Relaxed structures from a DFT study of La on Zr's site in ZrO2 (P21/c)

They can include metastable forms, forms that only their symmetry keeps from distorting, and reference structures, such as a clean host or a free molecule. Many lattices were held, and may come from another functional. Learned potentials proposed many of the starting structures, and made any amorphous part.

A supercell with the defect (1 La, 96 O and 47 Zr atoms, charge +2, net moment 3 μB), relaxed in HSE06:
144
Lattice="-4.2917 -10.4497 -5.2508 4.2917 -10.4497 5.2508 -11.1685 5.2249 5.2802" pbc="T T T"
Zr -3.522 -10.153 -3.75
O -4.994 -9.069 -2.735
O -4.465 -11.764 -2.509
O -4.495 -6.551 -2.503
O -2.644 -9.521 -1.872
O -2.602 -14.771 -1.827
O -7.78 -9.576 -1.777
O -2.636 -4.369 -1.783
Zr -6.057 -10.662 -1.503
Zr -6.048 -5.437 -1.506
Zr -3.811 -13.279 -1.1
Zr -8.949 -8.048 -1.093
Zr -3.828 -8.025 -1.08
O -2.102 -17.366 -0.79
O -7.22 -12.192 -0.807
O -2.1 -12.155 -0.826
O -7.243 -6.96 -0.754
O -2.102 -6.944 -0.78
O -12.407 -6.914 -0.734
O -0.268 -19.61 -0.12
O -5.375 -14.408 -0.114
O -0.269 -14.441 -0.062
O -10.507 -9.19 -0.138
O -5.385 -9.17 -0.093
O -0.244 -9.129 -0.117
O -10.546 -3.964 -0.1
O -5.377 -3.954 -0.106
O -0.215 -3.949 -0.093
O -4.905 -11.712 0.118
O -10.04 -6.507 0.095
O -4.92 -6.49 0.128
O -3.065 -13.93 0.81
O -3.041 -8.732 0.792
O -13.334 -3.568 0.782
O -8.192 -3.514 0.832
O -3.054 -3.48 0.819
O -8.244 -8.72 0.941
Zr -1.367 -18.016 1.1
Zr -6.444 -12.862 1.102
Zr -1.332 -12.853 1.106
Zr -11.568 -7.726 1.051
Zr -6.495 -7.617 1.131
Zr -1.331 -7.609 1.109
Zr -6.468 -2.375 1.088
Zr -1.338 -2.39 1.11
Zr -11.648 -2.389 1.161
Zr -4.243 -15.452 1.53
Zr 0.908 -15.445 1.534
Zr -9.359 -10.35 1.513
Zr -4.215 -10.232 1.521
Zr -9.44 -4.998 1.517
Zr -4.211 -5.008 1.518
Zr 0.904 -5.009 1.549
Zr -4.231 0.227 1.532
Zr 0.9 -10.207 1.554
O -7.586 -11.338 1.801
O -2.514 -11.328 1.824
O -2.517 -6.105 1.833
O -7.67 -0.894 1.841
O -2.501 -0.86 1.83
O -2.538 -16.55 1.853
O -12.998 -6.225 1.862
O -7.756 -6.156 1.895
O -10.929 -9.189 2.438
O -5.804 -14.349 2.522
O -0.659 -14.322 2.533
O -5.825 -9.119 2.548
O -0.659 -9.093 2.518
O -5.798 -3.864 2.5
O -0.655 -3.864 2.525
O -10.988 -3.832 2.538
O -5.794 1.34 2.508
O -10.732 -6.423 2.588
O -5.356 -17.029 2.747
O -10.519 -11.842 2.736
O -5.351 -6.552 2.735
O -5.335 -1.347 2.747
O -5.279 -11.833 2.754
O -0.196 -11.792 2.756
O -0.197 -6.554 2.754
O -10.497 -1.332 2.776
O -3.48 -14.804 3.445
O -8.613 -14.728 3.423
O -3.488 -9.564 3.429
O 1.665 -9.552 3.443
O -3.492 -4.347 3.434
O -8.695 -4.412 3.478
O -8.597 0.91 3.451
O -8.68 -10.003 3.622
Zr -6.862 -5.295 3.642
Zr -6.906 -15.898 3.731
Zr -6.749 -10.702 3.746
Zr -1.757 -10.665 3.729
Zr -1.769 -5.444 3.74
Zr -6.901 -0.227 3.718
Zr -12.056 -10.651 3.752
Zr -12.13 -5.368 3.815
Zr -12.081 -0.223 3.779
La -9.715 -7.932 4.12
Zr -9.895 -13.298 4.162
Zr -4.643 -13.316 4.177
Zr 0.479 -13.284 4.154
Zr -4.667 -8.07 4.166
Zr 0.474 -8.041 4.166
Zr -9.837 -2.811 4.183
Zr -4.633 -2.82 4.158
Zr -9.814 2.391 4.215
O 2.204 -12.194 4.443
O -8.152 -12.106 4.418
O -2.95 -12.173 4.466
O -2.975 -6.94 4.468
O -8.095 -1.745 4.456
O -7.611 -6.985 4.556
O -1.09 -9.173 5.135
O -6.217 -3.959 5.15
O -6.198 -9.238 5.193
O -5.79 -11.769 5.392
O -10.917 -11.74 5.39
O -0.619 -11.706 5.375
O -5.748 -6.547 5.431
O -0.639 -6.488 5.377
O -11.011 -6.387 5.424
O -10.933 -1.261 5.402
O -5.771 -1.284 5.373
O -10.96 3.987 5.407
O -3.902 -8.734 6.064
O 1.228 -8.7 6.067
O -9.078 -3.494 6.078
O -3.895 -3.494 6.059
O -9.053 1.737 6.095
O -8.999 -8.72 6.232
Zr -2.195 -7.626 6.361
Zr -7.377 -2.396 6.368
Zr -7.312 -7.67 6.544
Zr -5.08 -10.244 6.816
Zr -5.078 -4.953 6.828
O -8.549 -11.373 7.118
O -8.54 -6.112 7.101
O -3.416 -6.128 7.111
O -8.55 -0.892 7.098
O -6.633 -9.136 7.849
O -6.683 -3.898 7.79
O -6.205 -6.575 8.066
Zr -7.81 -5.455 9.007
